Relaxed structures from a DFT study of interstitial H at the coincidence interface of C54 TiSi2(001) with Ru(0001)

They can include metastable forms and reference structures, such as a clean host or a free molecule. Learned potentials proposed many of the starting structures, and made any amorphous part.

A slab (HRu48Si56Ti28), relaxed in r2SCAN with the first 24 atoms held:
133
Lattice="9.5153 0 0 4.7153 8.2648 0 0 0 34.15" pbc="T T F"
Ru 4.803 2.753 12.722
Ru 9.56 2.753 12.722
Ru 7.16 6.886 12.722
Ru 11.917 6.886 12.722
Ru 0.071 0.02 12.765
Ru 4.828 0.02 12.765
Ru 2.451 1.391 12.802
Ru 7.209 1.391 12.802
Ru 2.429 4.152 12.765
Ru 7.186 4.152 12.765
Ru 4.808 5.523 12.802
Ru 9.566 5.523 12.802
Si 1.7 2.829 14.694
Si 6.458 2.829 14.694
Si 4.114 4.127 14.698
Si 8.872 4.127 14.698
Si 4.057 6.962 14.694
Si 8.815 6.962 14.694
Si 6.471 8.259 14.698
Si 11.229 8.259 14.698
Ti 4.128 1.396 14.869
Ti 8.885 1.396 14.869
Ti 6.485 5.529 14.869
Ti 11.243 5.529 14.869
Ru 1.663 0.004 6.504
Ru 6.421 0.004 6.504
Ru 4.032 1.383 6.505
Ru 8.79 1.383 6.505
Ru 1.649 2.764 6.503
Ru 6.407 2.764 6.503
Ru 4.021 4.136 6.504
Ru 8.779 4.136 6.504
Ru 6.39 5.515 6.506
Ru 11.147 5.515 6.505
Ru 4.007 6.897 6.503
Ru 8.765 6.897 6.503
Ru 0.073 0.011 8.525
Ru 4.831 0.011 8.525
Ru 2.446 1.387 8.524
Ru 7.203 1.387 8.524
Ru 4.816 2.761 8.522
Ru 9.574 2.761 8.523
Ru 2.431 4.144 8.525
Ru 7.188 4.144 8.525
Ru 4.803 5.519 8.524
Ru 9.561 5.519 8.524
Ru 7.174 6.894 8.522
Ru 11.931 6.894 8.523
Ru 1.664 0.004 10.619
Ru 6.421 0.004 10.619
Ru 4.026 1.385 10.639
Ru 8.784 1.385 10.639
Ru 1.639 2.765 10.62
Ru 6.396 2.765 10.619
Ru 4.021 4.136 10.619
Ru 8.779 4.136 10.619
Ru 6.384 5.517 10.639
Ru 11.142 5.517 10.639
Ru 3.996 6.897 10.619
Ru 8.754 6.897 10.62
Si 0.666 0.799 16.947
Si 5.424 0.797 16.947
Ti 5.359 3.55 16.912
Ti 10.117 3.55 16.919
Si 3.024 4.93 16.946
Si 7.781 4.931 16.947
Ti 7.717 7.683 16.919
Ti 12.474 7.683 16.913
Si 2.935 2.162 16.961
Si 7.693 2.164 16.957
Si 5.293 6.297 16.956
Si 10.051 6.296 16.96
Si 3.046 0.81 19.086
Si 7.806 0.808 19.073
Si 5.334 2.154 19.067
Si 10.095 2.151 19.08
Ti 2.991 3.547 19.087
Ti 7.752 3.545 19.085
Si 5.407 4.94 19.071
Si 10.163 4.943 19.088
Si 7.694 6.283 19.078
Si 12.447 6.287 19.067
Ti 5.349 7.678 19.085
Ti 10.105 7.68 19.088
Si 4.164 0.087 21.219
Si 8.922 0.087 21.209
Ti 1.811 1.48 21.226
Ti 6.566 1.476 21.198
Si 4.216 2.873 21.211
Si 8.971 2.867 21.218
Si 6.521 4.214 21.204
Si 11.282 4.22 21.218
Ti 4.168 5.612 21.193
Ti 8.924 5.61 21.226
Si 6.571 7.005 21.212
Si 11.331 7.007 21.212
Si 6.523 0.085 23.332
Ti 4.195 1.488 23.346
Ti 8.95 1.466 23.347
Si 6.614 2.87 23.317
Si 4.121 4.221 23.315
Ti 6.546 5.597 23.329
Ti 11.303 5.624 23.343
Si 4.204 7.006 23.315
Si 1.81 0.064 23.353
Si 1.821 2.888 23.369
Si 8.927 4.197 23.359
Si 8.932 7.024 23.36
Ti 5.368 3.552 25.414
Ti 12.492 7.679 25.438
Si 0.665 0.76 25.472
Si 5.428 0.857 25.515
Si 7.718 2.106 25.489
Si 2.965 2.193 25.464
Si 7.766 4.9 25.455
Si 3.012 4.972 25.477
Si 5.323 6.247 25.46
Si 10.075 6.328 25.479
Ti 10.127 3.542 25.576
Ti 7.722 7.679 25.564
Si 10.105 1.906 27.627
Ti 7.796 3.474 27.594
Ti 2.948 3.598 27.585
Si 5.377 4.865 27.604
Si 10.139 5.16 27.619
Si 7.695 6.067 27.571
Si 12.42 6.396 27.644
Ti 5.368 7.583 27.591
Ti 10.021 7.746 27.649
Si 7.803 0.679 27.668
Si 3.098 0.954 27.664
Si 5.294 2.38 27.664
H 3.877 0.158 28.872

A slab (HRu48Si56Ti28), relaxed in r2SCAN with the first 24 atoms held:
133
Lattice="9.5153 0 0 4.7153 8.2648 0 0 0 34.15" pbc="T T F"
Ru 4.803 2.753 12.722
Ru 9.56 2.753 12.722
Ru 7.16 6.886 12.722
Ru 11.917 6.886 12.722
Ru 0.071 0.02 12.765
Ru 4.828 0.02 12.765
Ru 2.451 1.391 12.802
Ru 7.209 1.391 12.802
Ru 2.429 4.152 12.765
Ru 7.186 4.152 12.765
Ru 4.808 5.523 12.802
Ru 9.566 5.523 12.802
Si 1.7 2.829 14.694
Si 6.458 2.829 14.694
Si 4.114 4.127 14.698
Si 8.872 4.127 14.698
Si 4.057 6.962 14.694
Si 8.815 6.962 14.694
Si 6.471 8.259 14.698
Si 11.229 8.259 14.698
Ti 4.128 1.396 14.869
Ti 8.885 1.396 14.869
Ti 6.485 5.529 14.869
Ti 11.243 5.529 14.869
Ru 1.663 0.004 6.504
Ru 6.421 0.004 6.504
Ru 4.032 1.383 6.505
Ru 8.79 1.383 6.505
Ru 1.649 2.764 6.504
Ru 6.407 2.764 6.503
Ru 4.021 4.136 6.504
Ru 8.778 4.136 6.504
Ru 6.39 5.515 6.505
Ru 11.147 5.515 6.506
Ru 4.007 6.897 6.503
Ru 8.765 6.897 6.503
Ru 0.073 0.011 8.525
Ru 4.831 0.011 8.525
Ru 2.446 1.387 8.524
Ru 7.203 1.387 8.524
Ru 4.816 2.761 8.522
Ru 9.574 2.761 8.523
Ru 2.431 4.144 8.525
Ru 7.188 4.144 8.525
Ru 4.803 5.519 8.524
Ru 9.561 5.519 8.524
Ru 7.174 6.894 8.522
Ru 11.931 6.894 8.522
Ru 1.664 0.004 10.619
Ru 6.421 0.004 10.619
Ru 4.026 1.385 10.639
Ru 8.784 1.385 10.638
Ru 1.639 2.765 10.619
Ru 6.397 2.765 10.619
Ru 4.021 4.136 10.619
Ru 8.779 4.136 10.62
Ru 6.384 5.517 10.639
Ru 11.142 5.517 10.639
Ru 3.996 6.897 10.62
Ru 8.754 6.897 10.619
Si 0.665 0.797 16.945
Si 5.425 0.798 16.947
Ti 5.358 3.55 16.919
Ti 10.117 3.552 16.914
Si 3.025 4.933 16.948
Si 7.782 4.931 16.945
Ti 7.717 7.682 16.914
Ti 12.475 7.683 16.917
Si 2.936 2.164 16.957
Si 7.693 2.164 16.959
Si 5.293 6.296 16.96
Si 10.052 6.298 16.957
Si 3.051 0.808 19.076
Si 7.805 0.812 19.084
Si 5.336 2.151 19.082
Si 10.094 2.154 19.065
Ti 2.992 3.545 19.083
Ti 7.746 3.548 19.083
Si 5.402 4.945 19.085
Si 10.161 4.942 19.075
Si 7.691 6.284 19.07
Si 12.453 6.283 19.075
Ti 5.351 7.679 19.086
Ti 10.109 7.678 19.087
Si 4.162 0.082 21.212
Si 8.921 0.08 21.209
Ti 1.808 1.474 21.198
Ti 6.567 1.477 21.226
Si 4.211 2.871 21.215
Si 8.97 2.869 21.198
Si 6.52 4.216 21.214
Si 11.28 4.217 21.204
Ti 4.164 5.609 21.226
Ti 8.926 5.616 21.205
Si 6.576 7.006 21.217
Si 11.333 7.011 21.214
Si 1.775 0.083 23.338
Ti 4.193 1.47 23.339
Ti 8.95 1.482 23.322
Si 1.839 2.873 23.309
Si 8.891 4.203 23.309
Ti 6.547 5.609 23.345
Ti 11.299 5.613 23.326
Si 8.962 7.013 23.344
Si 6.565 0.068 23.374
Si 6.572 2.884 23.355
Si 4.159 4.218 23.372
Si 4.158 7.014 23.368
Si 7.727 2.138 25.435
Ti 10.111 3.548 25.437
Si 2.903 4.839 25.419
Si 5.415 6.453 25.414
Si 5.399 0.793 25.481
Si 0.627 0.854 25.477
Si 2.97 2.138 25.451
Si 7.839 5.005 25.466
Si 10.11 6.257 25.517
Ti 7.734 7.681 25.501
Ti 5.376 3.559 25.564
Ti 12.485 7.646 25.591
H 6.294 4.44 26.86
Si 4.271 5.512 27.24
Ti 7.685 3.57 27.545
Si 3.062 0.902 27.587
Si 7.846 1.024 27.614
Si 5.317 1.996 27.612
Si 10.052 2.224 27.604
Ti 2.859 3.466 27.62
Si 10.062 4.908 27.64
Ti 10.084 7.664 27.616
Ti 5.396 7.782 27.629
Si 7.743 6.218 27.67
Si 12.441 7.092 28.373

A slab (Ru48Si56Ti28), relaxed in r2SCAN with the first 24 atoms held:
132
Lattice="9.5153 0 0 4.7153 8.2648 0 0 0 34.15" pbc="T T F"
Ru 4.803 2.753 12.722
Ru 9.56 2.753 12.722
Ru 7.16 6.886 12.722
Ru 11.917 6.886 12.722
Ru 0.071 0.02 12.765
Ru 4.828 0.02 12.765
Ru 2.451 1.391 12.802
Ru 7.209 1.391 12.802
Ru 2.429 4.152 12.765
Ru 7.186 4.152 12.765
Ru 4.808 5.523 12.802
Ru 9.566 5.523 12.802
Si 1.7 2.829 14.694
Si 6.458 2.829 14.694
Si 4.114 4.127 14.698
Si 8.872 4.127 14.698
Si 4.057 6.962 14.694
Si 8.815 6.962 14.694
Si 6.471 8.259 14.698
Si 11.229 8.259 14.698
Ti 4.128 1.396 14.869
Ti 8.885 1.396 14.869
Ti 6.485 5.529 14.869
Ti 11.243 5.529 14.869
Ru 1.663 0.004 6.504
Ru 6.421 0.004 6.504
Ru 4.032 1.383 6.506
Ru 8.79 1.383 6.506
Ru 1.649 2.764 6.504
Ru 6.407 2.765 6.503
Ru 4.021 4.136 6.504
Ru 8.778 4.136 6.504
Ru 6.39 5.515 6.505
Ru 11.147 5.515 6.506
Ru 4.007 6.897 6.503
Ru 8.765 6.897 6.504
Ru 0.073 0.011 8.525
Ru 4.831 0.011 8.525
Ru 2.446 1.387 8.524
Ru 7.203 1.387 8.524
Ru 4.816 2.761 8.522
Ru 9.574 2.761 8.523
Ru 2.431 4.144 8.525
Ru 7.188 4.144 8.525
Ru 4.803 5.519 8.524
Ru 9.561 5.519 8.524
Ru 7.174 6.894 8.523
Ru 11.931 6.894 8.522
Ru 1.664 0.004 10.619
Ru 6.421 0.004 10.619
Ru 4.026 1.385 10.639
Ru 8.784 1.385 10.638
Ru 1.639 2.765 10.619
Ru 6.397 2.765 10.619
Ru 4.021 4.136 10.62
Ru 8.779 4.136 10.619
Ru 6.384 5.517 10.639
Ru 11.142 5.517 10.639
Ru 3.996 6.897 10.62
Ru 8.754 6.897 10.619
Si 0.666 0.797 16.946
Si 5.424 0.798 16.948
Ti 5.358 3.55 16.918
Ti 10.117 3.552 16.915
Si 3.024 4.932 16.948
Si 7.781 4.93 16.945
Ti 7.716 7.681 16.914
Ti 12.475 7.682 16.917
Si 2.936 2.163 16.958
Si 7.692 2.163 16.958
Si 5.292 6.296 16.959
Si 10.051 6.297 16.958
Si 3.052 0.807 19.077
Si 7.805 0.81 19.083
Si 5.336 2.151 19.081
Si 10.093 2.154 19.067
Ti 2.993 3.545 19.084
Ti 7.747 3.547 19.082
Si 5.402 4.944 19.082
Si 10.161 4.942 19.076
Si 7.691 6.284 19.071
Si 12.453 6.283 19.076
Ti 5.351 7.679 19.086
Ti 10.109 7.677 19.088
Si 4.164 0.082 21.216
Si 8.922 0.08 21.211
Ti 1.808 1.473 21.199
Ti 6.568 1.477 21.225
Si 4.211 2.872 21.215
Si 8.97 2.871 21.201
Si 6.521 4.215 21.21
Si 11.28 4.218 21.207
Ti 4.166 5.608 21.223
Ti 8.925 5.618 21.206
Si 6.578 7.01 21.215
Si 11.334 7.009 21.216
Si 1.78 0.085 23.347
Ti 4.196 1.476 23.341
Ti 8.954 1.483 23.325
Si 1.842 2.873 23.307
Si 8.889 4.212 23.312
Ti 6.544 5.607 23.336
Ti 11.3 5.612 23.335
Si 6.569 0.069 23.369
Si 6.569 2.882 23.354
Si 4.161 4.22 23.375
Si 4.17 7.011 23.36
Si 8.961 7.011 23.354
Si 2.976 2.152 25.45
Si 7.732 2.15 25.439
Ti 10.108 3.549 25.429
Si 2.923 4.858 25.436
Si 5.434 6.452 25.415
Si 5.404 0.779 25.478
Si 0.64 0.877 25.49
Ti 5.374 3.557 25.545
Si 7.752 4.952 25.485
Si 10.091 6.237 25.512
Ti 7.743 7.691 25.518
Ti 12.496 7.649 25.567
Si 4.4 5.471 27.279
Si 3.113 0.946 27.584
Si 7.846 0.985 27.585
Si 5.377 1.999 27.592
Ti 2.899 3.485 27.603
Ti 7.673 3.545 27.571
Si 10.045 4.866 27.634
Si 7.57 6.151 27.606
Ti 10.064 7.629 27.599
Ti 5.392 7.82 27.631
Si 10.011 2.302 27.657
Si 12.441 7.016 28.289

A slab (HRu48Si56Ti28), relaxed in r2SCAN with the first 24 atoms held:
133
Lattice="9.5153 0 0 4.7153 8.2648 0 0 0 34.15" pbc="T T F"
Ru 4.803 2.753 12.722
Ru 9.56 2.753 12.722
Ru 7.16 6.886 12.722
Ru 11.917 6.886 12.722
Ru 0.071 0.02 12.765
Ru 4.828 0.02 12.765
Ru 2.451 1.391 12.802
Ru 7.209 1.391 12.802
Ru 2.429 4.152 12.765
Ru 7.186 4.152 12.765
Ru 4.808 5.523 12.802
Ru 9.566 5.523 12.802
Si 1.7 2.829 14.694
Si 6.458 2.829 14.694
Si 4.114 4.127 14.698
Si 8.872 4.127 14.698
Si 4.057 6.962 14.694
Si 8.815 6.962 14.694
Si 6.471 8.259 14.698
Si 11.229 8.259 14.698
Ti 4.128 1.396 14.869
Ti 8.885 1.396 14.869
Ti 6.485 5.529 14.869
Ti 11.243 5.529 14.869
Ru 1.663 0.003 6.504
Ru 6.421 0.004 6.504
Ru 4.032 1.383 6.506
Ru 8.789 1.383 6.506
Ru 1.649 2.764 6.504
Ru 6.407 2.764 6.504
Ru 4.021 4.136 6.504
Ru 8.778 4.136 6.504
Ru 6.389 5.515 6.506
Ru 11.147 5.515 6.505
Ru 4.007 6.897 6.504
Ru 8.765 6.897 6.504
Ru 0.073 0.011 8.525
Ru 4.831 0.011 8.525
Ru 2.445 1.387 8.524
Ru 7.203 1.387 8.524
Ru 4.816 2.761 8.523
Ru 9.574 2.761 8.522
Ru 2.431 4.144 8.525
Ru 7.188 4.144 8.525
Ru 4.803 5.519 8.524
Ru 9.561 5.519 8.524
Ru 7.174 6.893 8.523
Ru 11.931 6.893 8.523
Ru 1.663 0.004 10.619
Ru 6.421 0.004 10.619
Ru 4.026 1.385 10.639
Ru 8.784 1.385 10.639
Ru 1.639 2.765 10.62
Ru 6.396 2.765 10.619
Ru 4.021 4.136 10.619
Ru 8.779 4.136 10.619
Ru 6.384 5.517 10.639
Ru 11.142 5.517 10.639
Ru 3.996 6.897 10.62
Ru 8.754 6.897 10.62
Si 0.666 0.799 16.948
Si 5.424 0.796 16.947
Ti 5.359 3.55 16.913
Ti 10.117 3.551 16.918
Si 3.024 4.93 16.947
Si 7.781 4.931 16.947
Ti 7.717 7.683 16.918
Ti 12.474 7.683 16.914
Si 2.936 2.164 16.959
Si 7.693 2.164 16.958
Si 5.293 6.297 16.958
Si 10.051 6.295 16.96
Si 3.046 0.81 19.084
Si 7.805 0.808 19.075
Si 5.336 2.152 19.066
Si 10.092 2.152 19.077
Ti 2.989 3.547 19.087
Ti 7.75 3.546 19.086
Si 5.405 4.94 19.072
Si 10.161 4.943 19.085
Si 7.694 6.284 19.078
Si 12.449 6.286 19.068
Ti 5.35 7.678 19.086
Ti 10.106 7.678 19.088
Si 4.165 0.088 21.214
Si 8.919 0.081 21.209
Ti 1.806 1.48 21.219
Ti 6.567 1.477 21.2
Si 4.215 2.866 21.203
Si 8.969 2.87 21.215
Si 6.52 4.217 21.209
Si 11.281 4.222 21.22
Ti 4.168 5.61 21.197
Ti 8.923 5.61 21.222
Si 6.57 7.002 21.215
Si 11.329 7 21.215
Si 6.532 0.081 23.326
Ti 4.191 1.488 23.337
Ti 8.947 1.465 23.333
Si 6.609 2.875 23.325
Si 4.128 4.2 23.311
Ti 6.547 5.601 23.34
Si 4.214 7.003 23.326
Si 1.8 0.069 23.351
Si 1.82 2.892 23.354
Si 8.91 4.196 23.353
Ti 11.306 5.62 23.355
Si 8.927 7.024 23.35
Ti 5.364 3.536 25.445
Ti 12.476 7.664 25.446
Si 0.654 0.784 25.466
Si 5.42 0.832 25.485
Si 7.714 2.099 25.471
Si 2.967 2.167 25.465
Si 7.771 4.918 25.478
Si 3.129 5.016 25.455
Si 5.342 6.256 25.502
Si 10.051 6.342 25.469
Ti 7.719 7.683 25.54
Ti 10.115 3.546 25.557
H 11.22 4.507 26.697
Si 3.056 1.023 27.626
Si 10.15 1.949 27.619
Ti 7.802 3.455 27.591
Ti 3 3.619 27.586
Ti 5.428 7.635 27.614
Ti 10.053 7.721 27.613
Si 7.828 0.714 27.662
Si 5.344 2.226 27.652
Si 5.426 4.714 27.732
Si 9.83 5.167 27.678
Si 7.536 6.097 27.652
Si 12.499 6.553 27.753

A slab (HRu48Si56Ti28), relaxed in r2SCAN with the first 24 atoms held:
133
Lattice="9.5153 0 0 4.7153 8.2648 0 0 0 34.15" pbc="T T F"
Ru 4.803 2.753 12.722
Ru 9.56 2.753 12.722
Ru 7.16 6.886 12.722
Ru 11.917 6.886 12.722
Ru 0.071 0.02 12.765
Ru 4.828 0.02 12.765
Ru 2.451 1.391 12.802
Ru 7.209 1.391 12.802
Ru 2.429 4.152 12.765
Ru 7.186 4.152 12.765
Ru 4.808 5.523 12.802
Ru 9.566 5.523 12.802
Si 1.7 2.829 14.694
Si 6.458 2.829 14.694
Si 4.114 4.127 14.698
Si 8.872 4.127 14.698
Si 4.057 6.962 14.694
Si 8.815 6.962 14.694
Si 6.471 8.259 14.698
Si 11.229 8.259 14.698
Ti 4.128 1.396 14.869
Ti 8.885 1.396 14.869
Ti 6.485 5.529 14.869
Ti 11.243 5.529 14.869
Ru 1.663 0.003 6.504
Ru 6.421 0.004 6.504
Ru 4.032 1.383 6.505
Ru 8.79 1.383 6.505
Ru 1.649 2.764 6.503
Ru 6.407 2.764 6.503
Ru 4.021 4.136 6.504
Ru 8.779 4.136 6.504
Ru 6.389 5.515 6.505
Ru 11.147 5.515 6.505
Ru 4.007 6.897 6.503
Ru 8.765 6.897 6.504
Ru 0.073 0.011 8.525
Ru 4.831 0.011 8.525
Ru 2.445 1.387 8.524
Ru 7.203 1.387 8.524
Ru 4.816 2.761 8.522
Ru 9.574 2.761 8.522
Ru 2.431 4.144 8.525
Ru 7.188 4.144 8.525
Ru 4.803 5.519 8.524
Ru 9.561 5.519 8.524
Ru 7.174 6.894 8.522
Ru 11.931 6.894 8.522
Ru 1.664 0.004 10.619
Ru 6.421 0.004 10.619
Ru 4.026 1.385 10.639
Ru 8.784 1.385 10.639
Ru 1.639 2.765 10.619
Ru 6.397 2.765 10.619
Ru 4.021 4.136 10.619
Ru 8.779 4.136 10.619
Ru 6.384 5.517 10.639
Ru 11.142 5.517 10.639
Ru 3.996 6.897 10.62
Ru 8.754 6.897 10.62
Si 0.665 0.797 16.947
Si 5.423 0.796 16.948
Ti 5.358 3.55 16.916
Ti 10.116 3.55 16.916
Si 3.023 4.931 16.947
Si 7.781 4.931 16.947
Ti 7.716 7.682 16.917
Ti 12.474 7.682 16.914
Si 2.935 2.162 16.958
Si 7.693 2.163 16.958
Si 5.292 6.297 16.959
Si 10.05 6.296 16.96
Si 3.047 0.808 19.082
Si 7.805 0.809 19.078
Si 5.335 2.153 19.072
Si 10.092 2.153 19.073
Ti 2.989 3.545 19.084
Ti 7.748 3.546 19.083
Si 5.401 4.941 19.078
Si 10.16 4.941 19.082
Si 7.691 6.283 19.075
Si 12.448 6.284 19.072
Ti 5.349 7.678 19.088
Ti 10.106 7.678 19.089
Si 4.161 0.082 21.219
Si 8.917 0.076 21.215
Ti 1.805 1.473 21.211
Ti 6.565 1.471 21.208
Si 4.21 2.868 21.208
Si 8.967 2.869 21.206
Si 6.522 4.221 21.206
Si 11.282 4.218 21.212
Ti 4.164 5.614 21.21
Ti 8.923 5.613 21.216
Si 6.572 7.002 21.219
Si 11.331 7.006 21.216
Si 1.794 0.066 23.347
Ti 4.197 1.485 23.342
Ti 8.956 1.475 23.331
Si 1.828 2.876 23.332
Si 6.591 2.875 23.312
Si 4.127 4.214 23.325
Si 8.912 4.206 23.333
Ti 6.536 5.6 23.347
Ti 11.297 5.617 23.341
Si 6.542 0.069 23.355
Si 4.195 7.013 23.358
Si 8.939 7.02 23.358
Si 7.718 2.149 25.437
Ti 5.364 3.536 25.44
Si 0.644 0.769 25.464
Si 5.418 0.842 25.494
Si 2.966 2.176 25.468
Ti 10.127 3.531 25.485
Si 3.014 4.939 25.459
Si 7.772 4.916 25.471
Si 5.309 6.232 25.509
Si 10.07 6.288 25.492
Ti 7.711 7.673 25.535
Ti 12.477 7.665 25.537
Si 7.892 0.923 27.538
Si 3.06 0.967 27.616
Si 10.229 1.998 27.591
Ti 7.829 3.495 27.608
Ti 2.948 3.619 27.596
Si 10.135 4.99 27.591
Si 7.73 6.131 27.615
Ti 5.402 7.61 27.595
Ti 10.087 7.747 27.622
Si 5.348 2.247 27.651
Si 5.503 4.781 27.68
Si 12.295 6.307 27.732
H 11.473 7.133 28.886

A slab (HRu48Si56Ti28), relaxed in r2SCAN with the first 24 atoms held:
133
Lattice="9.5153 0 0 4.7153 8.2648 0 0 0 34.15" pbc="T T F"
Ru 4.803 2.753 12.722
Ru 9.56 2.753 12.722
Ru 7.16 6.886 12.722
Ru 11.917 6.886 12.722
Ru 0.071 0.02 12.765
Ru 4.828 0.02 12.765
Ru 2.451 1.391 12.802
Ru 7.209 1.391 12.802
Ru 2.429 4.152 12.765
Ru 7.186 4.152 12.765
Ru 4.808 5.523 12.802
Ru 9.566 5.523 12.802
Si 1.7 2.829 14.694
Si 6.458 2.829 14.694
Si 4.114 4.127 14.698
Si 8.872 4.127 14.698
Si 4.057 6.962 14.694
Si 8.815 6.962 14.694
Si 6.471 8.259 14.698
Si 11.229 8.259 14.698
Ti 4.128 1.396 14.869
Ti 8.885 1.396 14.869
Ti 6.485 5.529 14.869
Ti 11.243 5.529 14.869
Ru 1.663 0.003 6.504
Ru 6.421 0.003 6.504
Ru 4.032 1.383 6.505
Ru 8.79 1.383 6.506
Ru 1.649 2.764 6.504
Ru 6.407 2.764 6.503
Ru 4.021 4.136 6.504
Ru 8.779 4.136 6.504
Ru 6.39 5.515 6.505
Ru 11.147 5.515 6.505
Ru 4.007 6.897 6.504
Ru 8.765 6.897 6.504
Ru 0.073 0.011 8.525
Ru 4.831 0.011 8.525
Ru 2.445 1.387 8.524
Ru 7.203 1.387 8.524
Ru 4.816 2.761 8.522
Ru 9.574 2.761 8.523
Ru 2.431 4.144 8.525
Ru 7.188 4.144 8.525
Ru 4.803 5.519 8.524
Ru 9.561 5.519 8.524
Ru 7.174 6.893 8.523
Ru 11.931 6.894 8.523
Ru 1.664 0.004 10.619
Ru 6.421 0.004 10.619
Ru 4.026 1.385 10.639
Ru 8.784 1.384 10.639
Ru 1.639 2.765 10.619
Ru 6.396 2.765 10.62
Ru 4.021 4.136 10.619
Ru 8.779 4.136 10.619
Ru 6.384 5.517 10.639
Ru 11.142 5.517 10.639
Ru 3.996 6.897 10.62
Ru 8.754 6.897 10.62
Si 0.665 0.798 16.948
Si 5.424 0.798 16.947
Ti 5.359 3.55 16.916
Ti 10.117 3.55 16.916
Si 3.023 4.931 16.947
Si 7.781 4.929 16.947
Ti 7.716 7.682 16.916
Ti 12.474 7.683 16.915
Si 2.935 2.163 16.958
Si 7.693 2.163 16.959
Si 5.293 6.297 16.959
Si 10.051 6.296 16.958
Si 3.045 0.809 19.078
Si 7.806 0.809 19.081
Si 5.336 2.152 19.072
Si 10.091 2.152 19.075
Ti 2.99 3.545 19.085
Ti 7.749 3.546 19.086
Si 5.402 4.941 19.078
Si 10.163 4.941 19.081
Si 7.694 6.285 19.073
Si 12.448 6.284 19.072
Ti 5.348 7.678 19.087
Ti 10.107 7.678 19.085
Si 4.163 0.084 21.207
Si 8.919 0.078 21.219
Ti 1.806 1.482 21.211
Ti 6.566 1.471 21.211
Si 4.213 2.87 21.206
Si 8.969 2.872 21.218
Si 6.52 4.221 21.209
Si 11.279 4.214 21.216
Ti 4.164 5.618 21.21
Ti 8.924 5.603 21.213
Si 6.572 7 21.212
Si 11.329 7.004 21.213
Si 1.78 0.074 23.322
Ti 4.183 1.478 23.329
Ti 8.947 1.474 23.342
Si 6.593 2.876 23.311
Si 4.128 4.212 23.316
Ti 6.546 5.61 23.347
Ti 11.299 5.615 23.342
Si 8.953 7.015 23.319
Si 6.558 0.07 23.362
Si 1.822 2.88 23.362
Si 8.908 4.204 23.368
Si 4.193 7.012 23.373
Ti 5.366 3.542 25.422
Si 3.01 4.904 25.448
Ti 7.732 7.68 25.448
Si 0.635 0.751 25.469
Si 5.411 0.845 25.471
Si 2.966 2.117 25.475
Si 7.74 2.209 25.451
Si 7.775 4.991 25.505
Si 5.319 6.227 25.525
Si 10.079 6.323 25.466
Ti 10.135 3.56 25.571
Ti 12.479 7.67 25.569
Si 3.027 0.738 27.635
Si 7.737 1.024 27.558
Si 10.126 1.943 27.593
Si 5.32 2.223 27.617
Ti 2.946 3.503 27.574
Ti 7.785 3.611 27.605
Si 10.168 5.183 27.62
Ti 10.132 7.759 27.592
Si 5.34 4.738 27.66
Si 12.607 6.128 27.674
Si 7.693 6.385 27.661
Ti 5.261 7.631 27.659
H 13.371 6.955 28.888
